Relaxed point defects in SrSiO3 (C2/c)

Each is one defect in a periodic cell, named by the atoms that it adds and removes. Nearby atoms may have rearranged, and its site needn't be the most stable one. Unless it was free, the lattice is the bulk crystal's, which may come from another functional.

One interstitial Ni atom (NiO54Si18Sr18), loosely relaxed in r2SCAN:
91
Lattice="-4.0086 0 10.1278 12.3456 0 -0.0034 6.1728 10.7283 -0.0017" pbc="T T T"
Sr 11.272 1.678 0.002
Sr 5.137 5.342 0.004
Sr 9.267 5.371 0.001
Sr 11.293 8.862 0.004
O 13.468 10.03 1.042
O 5.215 3.13 1.109
O 7.314 6.498 1.05
O 11.365 6.672 1.095
O 17.36 10.212 1.077
O 1.171 2.676 1.184
O 9.151 2.907 1.157
O 15.309 6.455 1.16
O 8.929 10.053 1.366
Ni 1.601 0.842 1.543
O 12.684 4.85 2.403
O 6.57 1.36 2.485
Si 5.274 2.412 2.537
O 10.038 4.934 2.527
Si 11.391 5.909 2.495
O 5.171 6.207 2.522
Si 6.707 6.867 2.481
O 6.455 8.514 2.488
Si 5.129 9.525 2.513
O 11.284 9.833 2.453
Si 12.856 10.419 2.466
O 3.963 1.411 2.644
O 11.316 2.606 2.575
Si 12.873 3.19 2.569
Si 9.79 3.281 2.568
Si 3.62 6.833 2.569
O 16.159 8.486 2.564
Si 9.753 10.518 2.676
O 5.342 3.185 3.924
O 7.385 6.516 3.879
O 11.457 6.646 3.904
O 13.489 10.011 3.872
O 5.151 10.261 3.925
O 1.16 2.982 4.019
O 9.161 2.96 3.997
O 3.023 6.464 4
O 9.309 10.118 4.161
Sr 9.262 5.432 5.041
Sr 11.429 8.855 5.025
Sr 7.256 8.979 5.021
Sr -0.942 1.709 5.059
Sr 7.256 1.805 5.059
Sr 3.108 1.885 5.088
Sr 5.264 5.341 5.061
Sr 1.091 5.37 5.066
Sr 15.418 9.014 5.052
O 9.317 0.514 6.123
O 5.353 0.669 6.131
O 11.463 4.271 6.096
O 5.33 7.844 6.131
O 3.199 4.065 6.182
O 9.336 7.597 6.161
O 13.307 7.819 6.218
O 0.939 0.685 6.251
O 7.127 4.291 6.252
Si 4.727 0.287 7.542
Si 10.87 3.914 7.526
Si 1.642 0.279 7.618
O 3.179 0.927 7.566
Si 9.334 1.218 7.554
O 8.017 2.242 7.596
O -1.69 2.254 7.566
Si 7.792 3.894 7.641
O 9.334 4.546 7.602
Si 3.201 4.796 7.594
O 1.863 5.797 7.606
O 4.512 5.828 7.598
Si 1.626 7.451 7.619
Si 4.718 7.488 7.561
O 3.163 8.104 7.58
Si 9.351 8.344 7.564
O 8.025 9.356 7.574
O 10.673 9.361 7.554
O -3.001 0.425 8.926
O -0.782 4.29 8.924
O 5.362 0.656 8.958
O 3.216 4.045 8.999
O 9.354 7.615 8.982
O 5.366 7.875 8.967
O 1.072 0.613 9.074
O 7.213 4.232 9.09
O 1.011 7.798 9.051
Sr -0.706 1.966 9.975
Sr 3.296 1.839 10.102
Sr 9.408 5.459 10.092
Sr 11.406 8.92 10.118
Sr 3.181 9.014 10.089

One interstitial Ni atom (NiO54Si18Sr18, charge -1, atomic moments summing to 0.8 μB), loosely relaxed in r2SCAN:
91
Lattice="-4.0086 0 10.1278 12.3456 0 -0.0034 6.1728 10.7283 -0.0017" pbc="T T T"
Sr 11.262 1.696 0.034
Sr 9.269 5.385 0.005
Sr 13.423 5.392 0.019
Sr 11.293 8.872 0.029
Sr 7.247 9.048 -0.001
O 7.318 6.516 1.047
O 13.503 10.056 1.032
O 1.223 2.826 1.095
O 5.224 3.115 1.085
O 11.362 6.665 1.099
O 9.196 10.072 1.112
O 17.337 10.204 1.061
O 9.114 2.938 1.16
O 15.317 6.431 1.157
Ni 1.301 0.983 2.086
O 12.659 4.822 2.413
O 6.589 1.371 2.484
Si 5.278 2.405 2.513
O 10.003 4.966 2.534
Si 11.401 5.888 2.497
O 5.175 6.198 2.518
Si 6.705 6.867 2.477
O 6.443 8.517 2.484
O 16.153 8.468 2.53
Si 5.111 9.534 2.507
O 11.337 9.84 2.476
Si 12.887 10.429 2.461
O 3.969 1.401 2.586
O 11.282 2.652 2.559
Si 12.918 3.093 2.6
Si 9.766 3.312 2.569
Si 3.622 6.823 2.563
Si 9.741 10.5 2.574
O 5.328 3.177 3.903
O 7.381 6.517 3.876
O 11.448 6.649 3.902
O 13.542 10.031 3.863
O 5.063 10.215 3.947
O 9.141 2.98 4
O 3.036 6.47 4.005
O 1.119 3.159 4.133
O 9.332 10.013 4.055
Sr -0.924 1.7 5.015
Sr 3.027 1.879 5.004
Sr 11.428 8.87 4.988
Sr 7.261 8.999 4.997
Sr 7.261 1.796 5.052
Sr 5.266 5.318 5.056
Sr 9.272 5.438 5.053
Sr 13.407 5.407 5.06
Sr 15.426 9.008 5.052
O 5.35 0.652 6.099
O 11.448 4.294 6.125
O 5.343 7.834 6.127
O 9.306 0.485 6.154
O 0.944 0.65 6.226
O 3.219 4.043 6.182
O 9.334 7.606 6.156
O 13.312 7.854 6.24
O 7.14 4.284 6.252
Si 4.727 0.294 7.518
O 3.18 0.93 7.532
Si 1.646 0.279 7.606
Si 9.339 1.212 7.569
O -1.682 2.234 7.555
O 8.017 2.228 7.604
Si 7.791 3.882 7.648
Si 10.878 3.894 7.551
O 9.334 4.52 7.638
Si 3.205 4.79 7.582
O 1.876 5.805 7.589
O 4.517 5.824 7.585
Si 1.641 7.461 7.63
Si 4.734 7.481 7.558
O 3.182 8.107 7.592
Si 9.357 8.337 7.568
O 8.035 9.356 7.591
O 10.674 9.366 7.555
O 5.368 0.682 8.927
O -0.772 4.236 8.949
O -2.975 0.458 8.969
O 1.076 0.648 9.049
O 3.213 4.058 8.996
O 9.383 7.588 8.974
O 5.384 7.854 8.963
O 7.179 4.212 9.083
O 1.034 7.792 9.067
Sr -0.817 1.811 10.059
Sr 3.28 1.85 10.082
Sr 1.114 5.304 10.119
Sr 11.407 8.902 10.106

One interstitial Ni atom (NiO54Si18Sr18, charge +1, atomic moments summing to 1 μB), loosely relaxed in r2SCAN:
91
Lattice="-4.0086 0 10.1278 12.3456 0 -0.0034 6.1728 10.7283 -0.0017" pbc="T T T"
Sr 5.125 5.301 -0.002
O 7.326 6.465 1.041
O 13.469 10.027 1.032
O 5.138 3.097 1.101
O 15.315 6.517 1.119
O 11.356 6.655 1.081
O 1.155 2.621 1.212
O 9.14 2.884 1.155
O 5.543 10.449 1.275
O 8.838 10.14 1.365
Ni 1.133 0.686 1.569
O 12.688 4.852 2.396
O 16.295 8.582 2.362
O 11.257 9.792 2.4
Si 12.832 10.396 2.448
O 6.466 1.326 2.486
Si 5.166 2.373 2.524
O 10.036 4.917 2.518
Si 11.38 5.904 2.486
O 5.172 6.222 2.502
Si 6.739 6.807 2.487
Si 3.657 6.922 2.507
O 3.822 1.38 2.567
O 11.308 2.606 2.577
Si 12.854 3.207 2.573
Si 9.775 3.268 2.569
O 6.569 8.463 2.553
Si 5.303 9.531 2.578
Si 9.754 10.464 2.649
O 5.217 3.119 3.926
O 7.388 6.392 3.878
O 3.022 6.636 3.941
O 11.448 6.635 3.897
O 13.46 9.99 3.855
O 1.165 2.941 3.997
O 9.147 2.934 3.992
O 5.214 10.179 4.025
O 9.281 10.094 4.123
Sr 5.259 5.307 5.04
Sr 1.112 5.39 5.049
Sr 9.282 5.391 5.047
Sr 11.431 8.833 5.028
Sr 15.421 9.015 5.039
Sr -0.934 1.688 5.083
Sr 7.236 1.792 5.051
Sr 3.105 1.875 5.121
Sr 7.285 8.899 5.08
O 9.302 0.483 6.146
O 5.338 0.672 6.15
O 11.502 4.252 6.118
O 5.353 7.772 6.115
O 3.162 4.082 6.159
O 7.121 4.244 6.24
O 9.33 7.572 6.156
O 13.306 7.812 6.218
O 0.963 0.668 6.252
Si 10.883 3.884 7.535
Si 4.732 7.441 7.542
O 10.678 9.337 7.535
Si 1.639 0.261 7.631
Si 4.722 0.265 7.557
O 3.178 0.907 7.611
Si 9.338 1.19 7.573
O -1.686 2.224 7.56
O 8.018 2.213 7.618
Si 7.801 3.871 7.627
O 9.341 4.519 7.586
Si 3.179 4.779 7.59
O 1.853 5.796 7.626
O 4.507 5.789 7.604
Si 1.635 7.451 7.616
O 3.184 8.079 7.551
Si 9.358 8.323 7.553
O 8.034 9.335 7.583
O 5.375 7.842 8.95
O -2.957 0.421 8.967
O 5.364 0.592 8.984
O 3.192 4.008 8.983
O -0.806 4.234 8.957
O 9.381 7.6 8.977
O 1.039 0.583 9.078
O 7.218 4.21 9.079
O 1.048 7.838 9.054
Sr -0.785 1.869 9.991
Sr 3.253 8.901 10.033
Sr 3.238 1.831 10.117
Sr 7.162 1.768 10.06
Sr 5.255 5.344 10.115
Sr 9.42 5.443 10.085
Sr 7.317 8.819 10.092
Sr 11.374 8.879 10.068

One interstitial Ni atom (NiO54Si18Sr18, charge +3, atomic moments summing to 2.8 μB), loosely relaxed in r2SCAN:
91
Lattice="-4.0086 0 10.1278 12.3456 0 -0.0034 6.1728 10.7283 -0.0017" pbc="T T T"
Sr 5.154 5.356 0.003
O 13.45 10.005 1.02
Ni 1.055 0.633 1.057
O 5.232 3.177 1.147
O 7.343 6.471 1.063
O 15.327 6.537 1.111
O 11.359 6.626 1.084
O 1.131 2.469 1.2
O 9.067 2.888 1.192
O 8.754 10.36 1.304
O 5.604 10.499 1.267
O 12.693 4.764 2.331
O 16.316 8.623 2.316
O 11.188 9.842 2.323
Si 12.807 10.392 2.426
O 6.478 1.322 2.485
O 3.839 1.472 2.532
O 11.28 2.539 2.514
O 10.048 4.876 2.539
Si 11.394 5.856 2.476
O 5.178 6.264 2.513
Si 6.746 6.822 2.507
Si 3.657 6.951 2.498
O 6.596 8.499 2.51
Si 5.23 2.418 2.554
Si 12.81 3.142 2.568
Si 9.749 3.237 2.595
Si 5.314 9.533 2.587
Si 9.744 10.577 2.624
O 13.401 9.957 3.839
O 7.398 6.431 3.897
O 11.502 6.572 3.89
O 3.011 6.687 3.929
O 1.142 2.82 3.955
O 9.178 2.883 4.034
O 5.272 3.115 3.974
O 5.235 10.233 3.996
O 9.192 10.16 4.042
Sr 11.415 8.8 5.002
Sr 7.236 1.77 5.099
Sr 5.278 5.31 5.057
Sr 1.126 5.382 5.06
Sr 9.285 5.379 5.055
Sr 7.282 8.901 5.101
Sr 15.389 9.023 5.059
Sr -0.962 1.684 5.168
Sr 3.119 1.891 5.154
O 5.321 0.667 6.133
O 3.153 4.096 6.143
O 11.504 4.187 6.139
O 9.322 7.576 6.119
O 5.354 7.769 6.094
O 13.299 7.808 6.212
O 0.944 0.665 6.259
O 7.148 4.189 6.252
O 9.342 0.376 6.4
Si 4.702 0.248 7.534
Si 4.743 7.426 7.518
O 3.191 8.062 7.543
Si 9.353 8.318 7.521
O 10.675 9.324 7.505
Si 1.63 0.254 7.628
O 3.167 0.899 7.598
Si 10.893 3.895 7.575
O 9.35 4.519 7.617
Si 3.181 4.776 7.583
O 1.852 5.793 7.628
O 4.518 5.778 7.596
Si 1.634 7.444 7.603
O 8.028 9.329 7.574
Si 9.356 1.204 7.75
O -1.68 2.226 7.712
O 8.037 2.203 7.737
Si 7.814 3.872 7.656
O 9.379 7.595 8.945
O 5.379 7.827 8.938
O 5.329 0.566 8.973
O 3.201 4.001 8.974
O -0.778 4.297 8.975
O 1.048 0.576 9.086
O 7.205 4.233 9.093
O 1.077 7.845 9.056
O -2.958 0.472 9.228
Sr 6.908 1.898 10.022
Sr -0.552 2.047 10.01
Sr 3.289 8.672 9.991
Sr 11.346 8.856 10.024
Sr 3.215 1.818 10.1
Sr 5.245 5.341 10.121
Sr 9.429 5.496 10.069
Sr 7.365 8.779 10.054

One interstitial Co atom (CoO54Si18Sr18, charge +3, atomic moments summing to 3.8 μB), loosely relaxed in r2SCAN:
91
Lattice="-4.0086 0 10.1278 12.3456 0 -0.0034 6.1728 10.7283 -0.0017" pbc="T T T"
Sr 5.142 5.311 0.016
O 7.341 6.362 1.045
O 13.427 10.003 1.039
O 1.003 2.453 1.119
O 9.095 2.936 1.121
O 5.138 3.131 1.117
O 11.501 6.582 1.101
O 15.316 6.656 1.174
O 5.584 10.459 1.194
O 8.491 10.484 1.68
Co 0.862 0.699 2.265
O 11.125 9.861 2.283
O 6.607 8.412 2.433
Si 12.756 10.405 2.425
O 6.452 1.335 2.489
O 11.233 2.584 2.541
Si 12.776 3.134 2.475
Si 9.713 3.287 2.546
O 10.079 4.918 2.522
Si 11.436 5.872 2.52
O 5.159 6.249 2.536
Si 6.755 6.749 2.473
Si 5.398 9.497 2.491
Si 5.202 2.44 2.552
O 12.761 4.754 2.555
Si 3.661 6.971 2.577
O 3.996 8.677 2.589
O 3.835 1.484 2.651
Si 9.745 10.604 2.767
O 1.138 2.26 3.645
O 5.845 10.506 3.678
O 13.325 9.951 3.844
O 7.395 6.419 3.89
O 11.491 6.634 3.912
O 9.104 2.955 3.975
O 5.284 3.18 3.952
O 2.999 6.674 3.992
O 9.317 10.16 4.222
Sr 9.278 5.382 5.044
Sr 7.213 1.828 5.074
Sr 5.277 5.343 5.071
Sr 13.434 5.541 5.144
Sr 7.349 8.848 5.119
Sr 11.395 8.835 5.061
Sr 15.264 9.004 5.098
Sr -0.957 1.722 5.157
Sr 3.147 1.912 5.242
O 9.366 0.476 6.134
O 3.083 4.157 6.131
O 11.581 4.194 6.112
O 9.349 7.573 6.149
O 5.316 7.877 6.094
O 5.301 0.737 6.189
O 7.148 4.269 6.249
O 0.931 0.666 6.289
O 13.284 7.86 6.288
Si 10.93 3.876 7.538
O 9.396 4.527 7.55
Si 4.728 7.497 7.529
Si 9.377 8.324 7.547
O 10.684 9.349 7.531
Si 4.69 0.28 7.584
Si 9.377 1.182 7.572
O -1.653 2.221 7.585
O 8.06 2.214 7.585
Si 7.855 3.88 7.617
Si 3.163 4.828 7.579
O 4.496 5.841 7.559
O 3.175 8.128 7.573
O 8.038 9.315 7.588
Si 1.597 0.24 7.666
O 3.137 0.898 7.655
O 1.84 5.851 7.675
Si 1.632 7.503 7.686
O 5.383 7.87 8.946
O -2.925 0.415 8.966
O 5.323 0.586 9.017
O 3.214 4.025 8.95
O -0.786 4.242 8.97
O 9.424 7.594 8.966
O 0.984 0.524 9.118
O 7.291 4.211 9.08
O 1.081 7.903 9.131
Sr 7.129 1.785 9.961
Sr -0.811 1.88 10.018
Sr 3.3 8.934 10.001
Sr 3.2 1.855 10.111
Sr 5.277 5.318 10.072
Sr 9.487 5.469 10.064
Sr 7.408 8.739 10.059
Sr 11.359 8.919 10.076

One interstitial Co atom (CoO54Si18Sr18, charge +1, atomic moments summing to 2 μB), loosely relaxed in r2SCAN:
91
Lattice="-4.0086 0 10.1278 12.3456 0 -0.0034 6.1728 10.7283 -0.0017" pbc="T T T"
Sr 7.252 1.847 -0.001
Sr 5.122 5.304 0.012
Sr 9.267 5.358 0.004
O 13.474 10.042 1.04
O 5.148 3.11 1.117
O 7.331 6.495 1.055
O 15.317 6.509 1.131
O 11.364 6.669 1.088
O 1.179 2.609 1.232
O 9.153 2.894 1.167
O 8.857 10.246 1.335
O 17.79 10.46 1.291
Co 1.044 0.633 1.708
O 12.704 4.864 2.388
O 16.254 8.573 2.394
O 11.26 9.816 2.393
O 6.481 1.343 2.5
Si 5.187 2.401 2.545
O 10.054 4.922 2.528
Si 11.394 5.914 2.491
O 5.175 6.24 2.517
Si 6.737 6.839 2.496
Si 3.646 6.911 2.524
O 6.544 8.499 2.547
Si 12.837 10.413 2.456
O 3.843 1.416 2.623
O 11.331 2.61 2.585
Si 12.876 3.224 2.577
Si 9.794 3.272 2.579
Si 5.247 9.533 2.599
Si 9.767 10.503 2.647
O 5.258 3.157 3.941
O 7.394 6.442 3.889
O 11.464 6.642 3.903
O 13.455 9.997 3.864
O 9.165 2.941 4.003
O 1.174 2.97 4.01
O 3.022 6.616 3.961
O 5.177 10.178 4.048
O 9.276 10.092 4.103
Sr 11.43 8.841 5.031
Sr -0.935 1.701 5.101
Sr 7.244 1.81 5.062
Sr 3.112 1.893 5.14
Sr 5.266 5.333 5.061
Sr 1.111 5.398 5.073
Sr 9.287 5.404 5.052
Sr 7.281 8.918 5.091
Sr 15.404 9.018 5.061
O 11.509 4.255 6.134
O 5.352 7.792 6.134
O 9.297 0.494 6.155
O 5.336 0.685 6.152
O 3.171 4.098 6.179
O 7.135 4.277 6.247
O 9.337 7.587 6.164
O 13.302 7.824 6.238
O 0.967 0.68 6.26
O 10.683 9.353 7.543
Si 1.64 0.276 7.642
Si 4.725 0.281 7.564
O 3.181 0.921 7.622
Si 9.331 1.204 7.581
O -1.687 2.229 7.578
O 8.017 2.235 7.616
Si 7.808 3.893 7.635
Si 10.89 3.887 7.552
O 9.351 4.532 7.597
Si 3.186 4.798 7.609
O 1.856 5.811 7.646
O 4.512 5.81 7.625
Si 1.634 7.465 7.635
Si 4.732 7.463 7.562
O 3.182 8.097 7.571
Si 9.364 8.338 7.562
O 8.039 9.349 7.592
O -2.984 0.437 8.976
O 5.371 0.611 8.987
O 3.201 4.028 9.003
O -0.804 4.238 8.975
O 9.389 7.616 8.986
O 5.373 7.87 8.969
O 1.04 0.596 9.088
O 7.222 4.231 9.086
O 1.049 7.852 9.074
Sr -0.815 1.849 10.043
Sr 3.251 8.934 10.047
Sr 7.178 1.783 10.063
Sr 9.427 5.46 10.084
Sr 7.332 8.832 10.096
Sr 11.382 8.903 10.083

One interstitial Co atom (CoO54Si18Sr18, charge -1), loosely relaxed in r2SCAN:
91
Lattice="-4.0086 0 10.1278 12.3456 0 -0.0034 6.1728 10.7283 -0.0017" pbc="T T T"
Sr 11.283 1.674 0.009
Sr 5.147 5.345 0.001
Sr 9.276 5.36 0.031
Sr 13.432 5.361 0.032
Sr 11.296 8.813 0.05
O 13.56 2.841 0.979
O 13.432 9.99 1.043
O 9.145 2.901 1.148
O 5.231 3.116 1.086
O 7.315 6.513 1.054
O 11.41 6.598 1.109
O 17.325 10.196 1.067
O 15.324 6.436 1.168
O 8.848 10.16 1.355
Co 1.626 1.051 1.575
O 6.632 1.378 2.443
O 11.198 9.95 2.397
Si 12.796 10.436 2.444
O 11.326 2.539 2.523
O 12.709 4.732 2.454
O 10.054 4.894 2.531
Si 11.455 5.808 2.505
O 5.178 6.22 2.531
Si 6.707 6.885 2.483
O 6.438 8.53 2.485
Si 5.103 9.53 2.511
Si 5.375 2.483 2.551
Si 12.987 2.925 2.552
Si 9.825 3.237 2.555
Si 3.621 6.827 2.578
O 16.137 8.481 2.565
Si 9.644 10.7 2.679
O 4.092 1.526 2.897
O 5.625 3.356 3.847
O 7.398 6.556 3.88
O 11.475 6.612 3.89
O 13.415 9.999 3.855
O 5.111 10.247 3.932
O 9.196 2.914 3.988
O 3.03 6.465 4.014
O 1.1 3.001 4.125
O 9.272 10.143 4.154
Sr -0.95 1.711 5.035
Sr 7.26 1.813 5.047
Sr 13.419 5.328 5.017
Sr 9.269 5.412 5.011
Sr 11.377 8.849 4.968
Sr 7.251 8.986 5.013
Sr 15.372 9.023 5.041
Sr 3 1.863 5.139
Sr 5.285 5.377 5.08
O 9.305 0.519 6.114
O 5.342 0.678 6.139
O 11.424 4.263 6.073
O 3.246 4.063 6.184
O 7.154 4.338 6.249
O 9.331 7.572 6.152
O 13.283 7.845 6.219
O 5.328 7.862 6.15
O 0.909 0.643 6.293
Si 4.721 0.263 7.542
Si 9.313 1.224 7.544
Si 10.868 3.916 7.517
O 10.667 9.337 7.542
Si 1.63 0.224 7.648
O 3.162 0.887 7.582
O 8.005 2.259 7.569
O 10.641 2.252 7.569
Si 7.792 3.912 7.64
O 9.338 4.546 7.638
Si 3.21 4.806 7.589
O 1.869 5.8 7.579
O 4.513 5.847 7.62
Si 1.611 7.453 7.607
Si 4.707 7.508 7.577
O 3.148 8.113 7.576
Si 9.355 8.3 7.566
O 8.022 9.306 7.589
O -3.062 0.413 8.903
O -0.727 4.299 8.878
O 5.353 0.628 8.96
O 3.21 4.05 8.993
O 9.376 7.565 8.98
O 1.001 7.777 9.048
O 5.344 7.901 8.986
O 1.073 0.554 9.106
O 7.179 4.226 9.077
Sr -0.667 1.998 9.945
Sr 3.309 1.828 10.091
Sr 11.382 8.892 10.121
Sr 3.164 9.047 10.106

One interstitial Co atom (CoO54Si18Sr18, charge -3), loosely relaxed in r2SCAN:
91
Lattice="-4.0086 0 10.1278 12.3456 0 -0.0034 6.1728 10.7283 -0.0017" pbc="T T T"
Sr 7.283 1.855 0.002
Sr 5.098 5.341 0.007
Sr 9.241 5.37 0.039
Sr 11.203 8.922 0.031
Sr 13.33 5.403 0.186
Sr 15.442 8.884 0.199
O 13.449 3.053 0.969
O 7.287 6.537 1.031
O 13.41 10.082 1.047
O 5.188 3.144 1.126
O 15.389 6.209 1.12
O 11.032 6.795 1.09
O 17.337 10.223 1.066
O 9.163 2.907 1.155
O 9.148 10.11 1.151
Co 1.495 0.302 1.896
Si 0.756 2.273 2.391
O 6.543 1.388 2.492
Si 5.234 2.416 2.543
O 11.361 2.497 2.495
Si 9.896 3.243 2.546
O 10.084 4.887 2.532
O 12.728 5.443 2.55
Si 11.278 6.098 2.526
O 5.175 6.238 2.513
Si 6.675 6.925 2.47
O 15.761 8.347 2.546
O 6.489 8.549 2.507
O 11.271 9.852 2.519
Si 5.838 10.167 2.469
Si 12.822 10.442 2.488
O 3.923 1.418 2.622
Si 3.549 6.757 2.558
Si 9.686 10.501 2.705
O 1.188 2.867 3.863
O 5.313 3.154 3.948
O 7.377 6.511 3.854
O 10.988 6.867 3.905
O 13.472 10.092 3.903
O 5.149 10.276 3.941
O 9.229 2.898 3.97
O 3.112 6.209 4.014
O 9.415 10.075 4.252
Sr 13.424 5.214 4.84
Sr 15.505 9.006 4.842
Sr -0.942 1.741 5.035
Sr 7.281 1.793 5.043
Sr 5.264 5.336 5.008
Sr 9.257 5.451 5.017
Sr 7.288 8.953 5.02
Sr 3.072 1.843 5.069
Sr 11.438 8.881 5.08
O 9.3 0.484 6.132
O 11.443 4.24 6.084
O 13.283 7.733 6.131
O 5.354 7.811 6.096
O 5.378 0.675 6.199
O 3.176 3.979 6.197
O 7.165 4.264 6.204
O 0.94 0.689 6.252
O 9.228 7.569 6.273
Si 10.877 3.89 7.531
O 4.492 5.801 7.544
Si 1.603 7.404 7.533
Si 4.693 7.461 7.502
O 3.14 8.068 7.485
Si 1.613 0.318 7.645
Si 4.704 0.28 7.586
O 3.163 0.937 7.586
Si 9.329 1.199 7.554
O -1.699 2.226 7.564
O 8.017 2.235 7.595
Si 7.796 3.897 7.62
O 9.341 4.522 7.634
Si 3.182 4.762 7.577
O 1.853 5.757 7.593
O 10.631 9.361 7.58
Si 9.302 8.346 7.657
O 7.991 9.395 7.659
O -3.008 0.417 8.938
O -0.72 4.22 8.896
O 5.308 7.879 8.91
O 5.321 0.667 9
O 3.223 4.035 8.996
O 7.121 4.244 9.018
O 0.996 7.805 8.96
O 1.018 0.727 9.068
O 9.313 7.64 9.082
Sr 3.138 8.929 10.013
Sr 7.234 1.713 10.096
Sr -0.882 1.948 10.1

One interstitial Co atom (CoO54Si18Sr18, charge -2, atomic moments summing to 1 μB), loosely relaxed in r2SCAN:
91
Lattice="-4.0086 0 10.1278 12.3456 0 -0.0034 6.1728 10.7283 -0.0017" pbc="T T T"
Sr 11.279 1.739 -0.001
Sr 3.043 1.813 0.036
Sr 7.273 1.863 0.027
Sr 9.281 5.353 0.04
Sr 15.391 8.914 0.019
Sr 11.185 8.924 0.059
Sr 13.379 5.398 0.183
O 13.492 3.056 1.021
O 7.305 6.49 1.02
O 5.208 3.154 1.13
O 15.395 6.5 1.126
O 11.034 6.799 1.103
O 13.422 10.045 1.073
O 17.484 10.212 1.061
O 9.18 2.896 1.17
O 9.003 10 1.229
Co 1.227 0.146 2.162
O 6.522 1.374 2.514
Si 0.78 2.317 2.451
Si 5.211 2.41 2.539
O 11.377 2.497 2.518
O 10.118 4.884 2.542
O 12.779 5.46 2.52
Si 11.317 6.091 2.525
O 5.205 6.196 2.528
Si 6.741 6.837 2.473
O 6.521 8.494 2.509
O 16.227 8.51 2.525
Si 5.213 9.552 2.527
O 11.21 9.89 2.488
Si 12.774 10.427 2.487
O 3.881 1.436 2.572
Si 9.912 3.243 2.562
Si 3.669 6.857 2.554
Si 9.578 10.537 2.71
O 1.204 2.959 3.904
O 5.279 3.153 3.947
O 7.413 6.459 3.862
O 11.061 6.83 3.931
O 13.457 10.026 3.879
O 9.248 2.901 3.99
O 3.087 6.514 3.999
O 5.122 10.218 3.981
O 9.423 10.1 4.282
Sr 13.421 5.286 4.828
Sr -0.919 1.745 5.036
Sr 7.27 1.812 5.043
Sr 9.309 5.436 5.041
Sr 15.397 9.001 5.006
Sr 3.07 1.865 5.078
Sr 5.276 5.323 5.051
Sr 11.411 8.888 5.066
Sr 7.307 8.996 5.06
O 9.294 0.479 6.142
O 11.504 4.253 6.134
O 5.348 7.811 6.094
O 5.375 0.708 6.216
O 3.194 4.058 6.156
O 7.155 4.26 6.223
O 13.295 7.78 6.161
O 0.942 0.696 6.275
O 9.231 7.588 6.258
Si 4.708 7.468 7.513
O 3.148 8.075 7.502
Si 4.705 0.3 7.598
O 3.161 0.949 7.624
Si 9.34 1.207 7.557
O -1.684 2.223 7.558
O 8.026 2.233 7.606
Si 7.813 3.895 7.629
Si 10.894 3.884 7.561
O 9.354 4.522 7.61
Si 3.185 4.78 7.573
O 1.853 5.775 7.611
O 4.502 5.812 7.574
Si 1.605 7.418 7.562
Si 9.299 8.353 7.648
O 10.631 9.374 7.585
Si 1.61 0.322 7.671
O 7.99 9.396 7.658
O -2.98 0.427 8.944
O 5.326 7.9 8.912
O 5.342 0.642 9.022
O 3.211 4.02 8.972
O -0.768 4.218 8.964
O 7.167 4.239 9.043
O 0.998 7.818 8.987
O 1.002 0.698 9.098
O 9.342 7.64 9.069
Sr 3.191 8.95 9.999
Sr 1.093 5.302 10.108

One interstitial Co atom (CoO54Si18Sr18, atomic moments summing to 2.5 μB), loosely relaxed in r2SCAN:
91
Lattice="-4.0086 0 10.1278 12.3456 0 -0.0034 6.1728 10.7283 -0.0017" pbc="T T T"
Sr 5.11 5.29 0.004
Sr 9.267 5.371 0
O 13.51 10.066 1.038
O 1.162 2.754 1.133
O 5.161 3.103 1.111
O 7.321 6.494 1.053
O 15.317 6.467 1.14
O 11.327 6.696 1.094
O 9.151 2.913 1.164
O 8.99 10.167 1.245
O 17.665 10.364 1.2
Co 1.057 0.617 2.132
O 12.669 4.891 2.387
O 16.232 8.527 2.41
O 11.308 9.817 2.408
O 6.516 1.354 2.499
Si 5.207 2.393 2.537
Si 12.894 3.227 2.547
O 10.022 4.952 2.534
Si 11.374 5.933 2.493
O 5.171 6.205 2.52
Si 6.723 6.827 2.496
Si 3.64 6.877 2.532
Si 12.868 10.421 2.456
O 3.882 1.388 2.61
O 11.322 2.656 2.586
Si 9.785 3.298 2.578
O 6.508 8.479 2.555
Si 5.217 9.537 2.578
Si 9.773 10.472 2.621
O 5.261 3.149 3.933
O 7.389 6.434 3.886
O 11.44 6.661 3.909
O 13.491 10.012 3.866
O 9.156 2.957 4
O 1.204 3.094 4.003
O 3.026 6.575 3.974
O 5.067 10.152 4.041
O 9.348 10.018 4.094
Sr -0.916 1.684 5.047
Sr 11.436 8.857 5.03
Sr 7.252 1.803 5.06
Sr 3.074 1.877 5.08
Sr 5.266 5.319 5.059
Sr 9.283 5.421 5.065
Sr 13.44 5.396 5.054
Sr 7.276 8.962 5.057
Sr 15.405 9.005 5.057
O 5.34 0.683 6.14
O 11.499 4.255 6.127
O 5.357 7.798 6.134
O 9.29 0.483 6.158
O 3.184 4.071 6.18
O 7.137 4.269 6.244
O 9.335 7.595 6.176
O 13.306 7.826 6.245
O 0.967 0.675 6.253
Si 10.893 3.877 7.547
Si 1.641 0.287 7.642
Si 4.728 0.296 7.556
O 3.181 0.931 7.604
Si 9.337 1.203 7.577
O -1.681 2.22 7.563
O 8.02 2.232 7.62
Si 7.804 3.888 7.636
O 9.35 4.52 7.601
Si 3.19 4.787 7.6
O 1.863 5.803 7.626
O 4.509 5.81 7.608
Si 1.637 7.457 7.639
Si 4.734 7.465 7.56
O 3.183 8.094 7.578
Si 9.362 8.346 7.576
O 8.038 9.362 7.598
O 10.681 9.367 7.553
O -2.975 0.449 8.978
O 5.379 0.643 8.973
O 3.204 4.035 9.003
O -0.796 4.232 8.964
O 9.389 7.622 8.996
O 5.373 7.858 8.969
O 1.042 0.623 9.083
O 7.208 4.239 9.077
O 1.046 7.826 9.077
Sr -0.866 1.809 10.083
Sr 7.236 1.761 10.107
Sr 3.257 1.853 10.117
Sr 9.42 5.444 10.1
Sr 7.3 8.864 10.114
Sr 11.417 8.924 10.101
Sr 3.242 8.981 10.083
